Relaxed structures: NaNbS6

One point defect at a time was put into NaNbS6: Na vacancy; He interstitial. The perfect cell has 32 atoms. Its lattice was held, and the atoms relaxed.

NaNbS6 (Cc), relaxed in HSE06:
{"group": "Cc", "cell": {"a": 7.641, "b": 12.988, "c": 7.172, "beta": 97.51}, "sites": [["Na", "4a", 0.0053, 0.1688, 0.99], ["Nb", "4a", 0.4934, 0.0131, 0.2427], ["S", "4a", 0.0977, 0.3095, 0.6668], ["S", "4a", 0.1735, 0.0298, 0.2939], ["S", "4a", 0.188, 0.3622, 0.2132], ["S", "4a", 0.2387, 0.4751, 0.0284], ["S", "4a", 0.3457, 0.1082, 0.485], ["S", "4a", 0.3983, 0.1338, 0.9764]]}

NaNbS6 (Cc), relaxed in PBEsol:
{"group": "Cc", "cell": {"a": 7.435, "b": 12.77, "c": 7.101, "beta": 96.83}, "sites": [["Na", "4a", 0.4999, 0.3303, 0.4999], ["Nb", "4a", 0.4949, 0.0146, 0.2409], ["S", "4a", 0.0996, 0.3047, 0.6622], ["S", "4a", 0.1667, 0.0298, 0.2971], ["S", "4a", 0.1923, 0.3604, 0.2134], ["S", "4a", 0.2476, 0.4749, 0.0223], ["S", "4a", 0.3454, 0.1102, 0.4897], ["S", "4a", 0.3941, 0.1351, 0.9709]]}

NaNbS6 (Cc), relaxed in r2SCAN:
{"group": "Cc", "cell": {"a": 7.55, "b": 12.796, "c": 7.236, "beta": 97.39}, "sites": [["Na", "4a", 0.0024, 0.1687, 0.9941], ["Nb", "4a", 0.4936, 0.0139, 0.2416], ["S", "4a", 0.1011, 0.3055, 0.6682], ["S", "4a", 0.1675, 0.0293, 0.2941], ["S", "4a", 0.1904, 0.3597, 0.2118], ["S", "4a", 0.2445, 0.4732, 0.0256], ["S", "4a", 0.3424, 0.1093, 0.484], ["S", "4a", 0.3987, 0.1382, 0.9771]]}

A neutral Na vacancy in NaNbS6 (Cc), 32-atom cell, spin-polarized, relaxed in HSE06:
31
Lattice="-7.641 0 0.0379 2.9184 -6.4938 7.0957 2.9184 6.4938 7.0957" pbc="T T T"
Nb -4.098 0.18 1.732
S -6.583 0.355 2.118
S -5 -1.754 3.398
S -5.459 1.352 3.506
Na -0.506 -2.058 3.588
S -2.496 0.367 3.785
S -3.635 -2.492 4.739
S 0.077 4.013 4.693
S -3.087 1.766 5.156
Nb -4.537 -0.235 5.321
S 0.635 -0.443 5.698
S -1.657 -4.75 6.921
Na -4.651 -4.359 7.047
S 1.802 -1.473 7.017
S 2.094 1.792 7.015
S -2.054 5.094 6.978
S -2.888 -0.312 7.332
S 0.893 6.176 7.27
S -0.337 -4.012 8.3
S 3.396 2.494 8.351
S -3.4 -1.817 8.631
S 0.337 4.745 8.615
Nb 2.725 0.117 8.813
S 0.26 0.551 9.054
S 1.716 -1.703 10.413
S 1.351 1.466 10.471
Na -1.362 -2.316 10.715
S 4.307 0.305 10.845
S 3.731 1.785 12.138
Nb 2.211 -0.173 12.339
S -0.273 -0.371 12.713

A neutral Na vacancy in NaNbS6 (Cc), 32-atom cell, spin-polarized, relaxed in PBEsol:
31
Lattice="-7.4352 0 0.0011 2.8745 -6.3852 7.05 2.8745 6.3852 7.05" pbc="T T T"
Nb -3.964 0.198 1.699
S -6.439 0.376 2.106
S -4.881 -1.725 3.327
S -5.287 1.377 3.498
Na -0.476 -2.074 3.587
S -2.338 0.359 3.717
S 0.084 3.877 4.627
S -3.506 -2.502 4.665
S -2.915 1.764 5.121
Nb -4.377 -0.227 5.262
S 0.581 -0.437 5.678
S -1.594 -4.659 6.822
S 2.023 1.744 6.895
Na -4.539 -4.263 7.034
S 1.775 -1.475 6.996
S -1.973 4.982 6.957
S -2.704 -0.295 7.226
S 0.968 6.054 7.181
S -0.253 -3.89 8.195
S 3.343 2.51 8.228
S -3.237 -1.81 8.546
S 0.388 4.629 8.552
Nb 2.695 0.133 8.732
S 0.222 0.533 9.012
S 1.676 -1.693 10.299
S 1.351 1.457 10.423
Na -1.29 -2.243 10.66
S 4.306 0.292 10.725
S 3.723 1.771 12.052
Nb 2.218 -0.188 12.233
S -0.257 -0.358 12.644

A neutral Na vacancy in NaNbS6 (Cc), 32-atom cell, spin-polarized, relaxed in r2SCAN:
31
Lattice="-7.55 0 0.04 2.882 -6.3979 7.1611 2.882 6.3979 7.1611" pbc="T T T"
Nb -4.044 0.18 1.747
S -6.545 0.348 2.144
S -4.94 -1.786 3.446
S -5.41 1.354 3.531
Na -0.495 -2.053 3.631
S -2.419 0.377 3.807
S 0.078 3.895 4.737
S -3.573 -2.505 4.808
S -3.014 1.771 5.196
Nb -4.483 -0.232 5.364
S 0.581 -0.418 5.739
S -1.627 -4.628 6.999
S -2.058 4.997 7.044
Na -4.622 -4.284 7.147
S 1.743 -1.455 7.07
S 2.067 1.825 7.07
S 0.928 6.042 7.32
S -2.824 -0.318 7.393
S -0.292 -3.915 8.389
S 3.377 2.513 8.425
S -3.354 -1.821 8.704
S 0.347 4.633 8.689
Nb 2.678 0.128 8.887
S 0.189 0.547 9.158
S 1.675 -1.727 10.513
S 1.303 1.458 10.572
Na -1.36 -2.252 10.821
S 4.291 0.315 10.92
S 3.708 1.78 12.244
Nb 2.183 -0.185 12.45
S -0.315 -0.356 12.845

A neutral He interstitial in NaNbS6 (Cc), 32-atom cell, relaxed in HSE06:
33
Lattice="-7.641 0 0.0379 2.9184 -6.4938 7.0957 2.9184 6.4938 7.0957" pbc="T T T"
Nb -4.096 0.201 1.753
S -6.588 0.407 2.126
S -5.026 -1.682 3.421
Na -0.425 -2.205 3.503
S -5.456 1.43 3.484
S -2.482 0.383 3.784
S -3.66 -2.438 4.743
S 0.183 4.012 4.786
S -3.056 1.836 5.107
Nb -4.547 -0.144 5.312
S 0.601 -0.415 5.648
S -1.681 -4.759 6.936
S 2.107 1.715 6.947
Na -4.675 -4.299 7.036
S 1.773 -1.43 6.979
Na -0.841 2.154 7.019
S -2.056 5.08 7.043
S -2.92 -0.3 7.325
S 0.895 6.204 7.319
S -0.339 -3.989 8.275
S -4.193 2.475 8.321
S -3.451 -1.788 8.626
S 0.356 4.748 8.651
Nb 2.649 0.141 8.824
S 0.176 0.246 9.185
He -1.635 2.307 9.509
S 1.751 -1.786 10.51
S 1.251 1.337 10.538
Na -1.303 -2.209 10.614
S 4.252 0.314 10.854
S 3.683 1.791 12.15
Nb 2.195 -0.188 12.39
S -0.292 -0.428 12.772

A neutral He interstitial in NaNbS6 (Cc), 32-atom cell, relaxed in PBEsol:
33
Lattice="-7.4352 0 0.0011 2.8745 -6.3852 7.05 2.8745 6.3852 7.05" pbc="T T T"
Nb -3.965 0.221 1.707
S -6.451 0.411 2.102
S -4.909 -1.654 3.332
Na -0.44 -2.185 3.539
S -5.294 1.44 3.464
S -2.327 0.38 3.701
S -3.529 -2.453 4.649
S 0.216 3.88 4.722
S -2.912 1.831 5.057
Nb -4.386 -0.153 5.235
S 0.559 -0.408 5.629
S -1.63 -4.665 6.827
S 2.056 1.703 6.867
Na -4.56 -4.222 7.017
S 1.757 -1.434 6.96
Na -0.828 2.132 7.03
S -1.971 4.971 7.013
S -2.734 -0.298 7.207
S 0.974 6.099 7.221
S -0.275 -3.858 8.164
S -4.021 2.493 8.199
S -3.28 -1.788 8.535
S 0.421 4.649 8.587
Nb 2.635 0.151 8.749
S 0.169 0.22 9.125
He -1.545 2.291 9.409
S 1.73 -1.779 10.391
S 1.254 1.332 10.483
Na -1.258 -2.179 10.583
S 4.259 0.298 10.744
S 3.678 1.778 12.067
Nb 2.206 -0.206 12.283
S -0.275 -0.426 12.689

A neutral He interstitial in NaNbS6 (Cc), 32-atom cell, relaxed in r2SCAN:
33
Lattice="-7.55 0 0.04 2.882 -6.3979 7.1611 2.882 6.3979 7.1611" pbc="T T T"
Nb -4.047 0.212 1.766
S -6.556 0.41 2.151
S -4.978 -1.692 3.46
S -5.415 1.434 3.514
Na -0.446 -2.173 3.564
S -2.411 0.404 3.807
S -3.604 -2.451 4.786
S 0.206 3.901 4.857
S -3 1.846 5.153
Nb -4.495 -0.145 5.356
S 0.543 -0.407 5.706
S -1.66 -4.63 7.005
S 1.731 -1.429 7.033
S 2.071 1.739 7.022
Na -4.641 -4.241 7.121
Na -0.86 2.114 7.132
S -2.055 4.991 7.109
S -2.844 -0.317 7.374
S 0.925 6.095 7.373
S -0.315 -3.875 8.362
S -4.132 2.487 8.411
S -3.388 -1.798 8.696
S 0.371 4.651 8.726
Nb 2.618 0.139 8.898
S 0.135 0.199 9.271
He -1.571 2.304 9.527
S 1.737 -1.827 10.621
S 1.198 1.317 10.625
Na -1.313 -2.174 10.743
S 4.243 0.327 10.934
S 3.656 1.796 12.249
Nb 2.168 -0.196 12.499
S -0.335 -0.42 12.897
